Relaxed surfaces of Ca4NiAu7 (P1)

Miller indices refer to the conventional cell with roughly a = 5.8 Å, b = 5.8 Å, c = 9.1 Å, alpha = 112.8°, beta = 112.8°, gamma = 75.0°. A slab's termination, or an adsorbate's site, needn't be the most stable one. Unless it was free, the lattice is the bulk crystal's, which may come from another functional.

A (10-1) slab (14 Au, 8 Ca and 2 Ni atoms), relaxed in r2SCAN with the first 12 atoms held:
24
Lattice="5.7865 0 0 -2.14 8.4584 0 0 0 24.1746" pbc="T T F"
Au -1.037 4.294 10.035
Au 2.432 0.286 10.348
Ca 3.264 7.089 10.57
Au 4.786 1.642 10.821
Ca 1.901 3.316 10.82
Au 0.418 6.195 11.356
Au 0.864 1.22 12.819
Ca -0.777 3.874 13.217
Au 2.215 5.258 13.207
Ca 3.664 0.102 13.408
Au -1.492 7.017 13.506
Ni 2.055 2.947 14.113
Au 2.965 7.73 7.64
Ca 3.657 1.967 7.995
Au 0.804 3.322 7.983
Au 2.876 5.068 8.175
Ca 0.114 6.508 8.186
Ni 0.633 0.99 8.813
Au 0.227 6.381 15.507
Au 3.89 2.281 15.669
Ca 1.091 0.76 15.88
Au 0.446 3.703 15.992
Ca 3.175 5.284 16.049
Au 2.055 8.13 16.464

A (10-1) slab (28 Au, 16 Ca and 4 Ni atoms), relaxed in r2SCAN with the first 18 atoms held:
48
Lattice="8.7249 0 0 2.8385 11.2196 0 0 0 25.6373" pbc="T T F"
Au 5.837 5.562 11.498
Au 7.256 11.172 11.498
Au 1.1 3.182 11.811
Au 2.52 8.792 11.811
Ca 7.492 0.707 12.033
Ca 8.911 6.317 12.033
Au 1.837 0.567 12.284
Ca 4.168 2.954 12.283
Au 3.256 6.177 12.284
Ca 5.587 8.564 12.283
Au 7.322 3.685 12.819
Au 8.742 9.295 12.819
Au 2.39 4.473 14.281
Au 3.81 10.083 14.281
Au 5.974 2.173 14.67
Ca 5.365 5.412 14.68
Au 7.393 7.783 14.67
Ca 6.785 11.022 14.68
Au 7.383 11.121 7.73
Au 8.223 0.793 9.139
Au 9.597 6.422 9.105
Au 5.791 9.534 9.304
Ca 2.5 1.516 9.364
Ca 3.838 7.179 9.445
Au 4.451 4.032 9.479
Au 5.674 1.612 9.619
Au 7.044 7.146 9.635
Ca 9.083 9.513 9.579
Ca 7.708 3.872 9.66
Ni 2.224 4.749 10.283
Ni 3.706 10.346 10.321
Ca 2.017 7.679 14.832
Ca 0.57 2.036 14.897
Au 8.618 5.362 15.031
Au 9.996 10.913 15.045
Ni 3.723 2.812 15.587
Ni 5.148 8.413 15.579
Au 9.133 9.165 17.031
Au 7.567 3.863 17.056
Au 3.926 6.823 17.074
Au 2.686 1.21 17.172
Ca 1.91 4.367 17.29
Ca 3.393 9.951 17.326
Au 4.887 4.238 17.43
Au 6.448 9.823 17.388
Ca 5.793 1.173 17.498
Ca 7.041 6.838 17.479
Au 8.807 1.615 17.929

A (100) slab (14 Au, 8 Ca and 2 Ni atoms), relaxed in r2SCAN with the first 12 atoms held:
24
Lattice="5.7865 0 0 2.1904 8.3712 0 0 0 24.5222" pbc="T T F"
Au 6.205 2.688 10.811
Ca 3.264 3.878 10.77
Ca 7.2 8.084 10.778
Ni 4.245 6.799 10.883
Au 2.215 0.79 11.648
Au 6.078 5.299 11.648
Au 2.646 6.047 12.874
Au 4.294 1.96 12.995
Au 0.419 0.225 13.948
Ca 1.524 3.216 13.898
Ca 5.547 7.342 13.935
Au 4.51 4.454 14.151
Au 2.681 3.706 7.843
Au 6.748 7.822 7.825
Ca 1.872 0.8 8.574
Au 4.739 2.065 8.589
Ca 5.837 5.036 8.59
Au 3.014 6.27 8.792
Ni 5.965 5.078 16.009
Au 1.923 0.859 16.121
Ca 4.743 2.113 16.186
Ca 2.961 6.241 16.157
Au 1.861 3.469 16.824
Au 5.984 7.403 16.842

A (01-1) slab (14 Au, 8 Ca and 2 Ni atoms), relaxed in r2SCAN with the first 12 atoms held:
24
Lattice="5.852 0 0 2.0743 8.4007 0 0 0 24.3248" pbc="T T F"
Au 4.868 8.314 9.961
Au 6.522 4.016 10.532
Ca 3.479 5.589 10.607
Ca 5.815 0.922 10.844
Au 2.875 2.462 10.977
Au 6.344 6.59 11.529
Au 4.684 3.438 12.795
Au 2.625 7.164 13.192
Ca 3.174 0.46 13.305
Ca 1.781 4.225 13.52
Ni 4.681 5.834 13.466
Au 6.069 1.388 13.972
Au 3.087 5.259 7.656
Au 4.941 0.714 8.015
Ca 1.896 2.251 8.081
Ca 6.158 6.209 8.247
Ni 3.077 7.611 8.419
Au 4.771 3.354 8.566
Au 6.172 6.395 15.359
Au 2.084 2.139 15.847
Ca 4.919 3.619 15.863
Ca 3.353 7.504 16.046
Au 4.322 0.597 16.16
Au 2.192 4.779 16.525

A (010) slab (14 Au, 8 Ca and 2 Ni atoms), relaxed in r2SCAN with the first 12 atoms held:
24
Lattice="5.852 0 0 -2.3378 8.4059 0 0 0 23.449" pbc="T T F"
Ni 2.607 1.384 9.604
Au -1.537 5.602 9.788
Au 4.234 2.982 10.601
Au 0.272 7.505 10.588
Ca 5.559 0.166 10.657
Ca 1.403 4.321 10.653
Ca 2.844 1.269 12.817
Au 1.657 6.65 12.792
Au -0.142 2.627 12.904
Ca -1.238 5.51 12.857
Au -2.302 8.405 13.748
Au 1.99 4.119 13.836
Ca 3.335 3.554 7.649
Au 0.239 4.794 7.596
Ca -0.737 7.727 7.653
Au 4.312 0.708 7.794
Au 2.285 6.455 8.221
Au 0.645 2.218 8.39
Ni 4.03 3.232 14.866
Au -0.246 7.528 15.279
Au 4.011 0.945 15.806
Au -0.213 4.878 15.766
Ca 2.665 6.284 15.801
Ca 1.037 2.074 15.858
